Relaxed structures from a DFT study of gaseous CoCl2(OMe2); name: dichloro(dimethyl ether)cobalt

They can include metastable forms and fragments. An ion may have rearranged or come apart. Learned potentials proposed many of the starting structures.

The neutral form of CoCl2(OMe2) (2 C, 2 Cl, 1 Co, 6 H and 1 O atoms, quartet), relaxed in ωB97X-D3(BJ):
12
pbc="F F F"
Co -1.411 0.357 1.456
Cl -0.242 0.745 3.227
Cl -3.304 0.259 0.417
C -0.301 0.032 -1.384
O -0.044 -0.16 0.011
C 1.347 -0.334 0.304
H -1.378 0.117 -1.504
H 0.076 -0.831 -1.94
H 0.196 0.943 -1.73
H 1.718 -1.213 -0.23
H 1.438 -0.471 1.378
H 1.904 0.555 -0.005

The cation of CoCl2(OMe2) (2 C, 2 Cl, 1 Co, 6 H and 1 O atoms, charge +1, quintet), relaxed in ωB97X-D3(BJ):
12
pbc="F F F"
Co -1.319 0.279 1.34
Cl -0.709 0.294 3.291
Cl -3.253 0.556 0.737
C -0.29 -0.019 -1.436
O 0.004 -0.008 -0.005
C 1.419 -0.222 0.288
H -1.358 0.145 -1.551
H -0.003 -0.993 -1.834
H 0.278 0.783 -1.907
H 1.704 -1.196 -0.11
H 1.536 -0.199 1.368
H 1.989 0.58 -0.181

The anion of CoCl2(OMe2) (2 C, 2 Cl, 1 Co, 6 H and 1 O atoms, charge -1, triplet), relaxed in ωB97X-D3(BJ):
12
pbc="F F F"
Co -1.116 -0.28 2.32
Cl -2.562 1.243 1.742
Cl 0.395 -1.787 2.76
C -0.322 -0.717 -1.243
O 0.731 0.187 -1.519
C 1.092 0.911 -0.357
H -0.028 -1.445 -0.476
H -1.214 -0.189 -0.883
H -0.554 -1.238 -2.175
H 1.906 1.585 -0.636
H 0.245 1.493 0.026
H 1.427 0.237 0.441

The neutral form of CoCl(OMe2) (2 C, 1 Cl, 1 Co, 6 H and 1 O atoms, triplet), relaxed in ωB97X-D3(BJ):
11
pbc="F F F"
Co -1.546 1.273 -0.489
Cl -3.236 2.394 -1.07
C 0.17 -0.344 1.307
O 0.091 0.278 0.022
C 0.849 -0.411 -0.976
H -0.396 0.275 2.002
H -0.259 -1.35 1.268
H 1.216 -0.395 1.621
H 0.766 0.163 -1.897
H 0.45 -1.418 -1.126
H 1.895 -0.465 -0.662

The cation of CoCl(OMe2) (2 C, 1 Cl, 1 Co, 6 H and 1 O atoms, charge +1, quartet), relaxed in ωB97X-D3(BJ):
11
pbc="F F F"
Co 1.935 0.661 0.184
Cl 3.901 1.177 0.543
C -0.251 -1.051 -0.86
O 0.14 0.045 0.016
C -0.985 0.663 0.704
H -0.739 -1.818 -0.259
H -0.922 -0.664 -1.627
H 0.656 -1.449 -1.314
H -0.588 1.455 1.338
H -1.478 -0.095 1.313
H -1.667 1.076 -0.039

The anion of CoCl(OMe2) (2 C, 1 Cl, 1 Co, 6 H and 1 O atoms, charge -1, quartet), relaxed in ωB97X-D3(BJ):
11
pbc="F F F"
Co -3.237 -0.21 -0.636
Cl -2.145 -2.125 -0.165
C 0.418 0.406 1.232
O 1.417 0.448 0.23
C 0.872 0.129 -1.037
H 0.904 0.637 2.183
H -0.371 1.145 1.036
H -0.059 -0.58 1.281
H 1.694 0.153 -1.758
H 0.105 0.858 -1.333
H 0.402 -0.861 -1.033
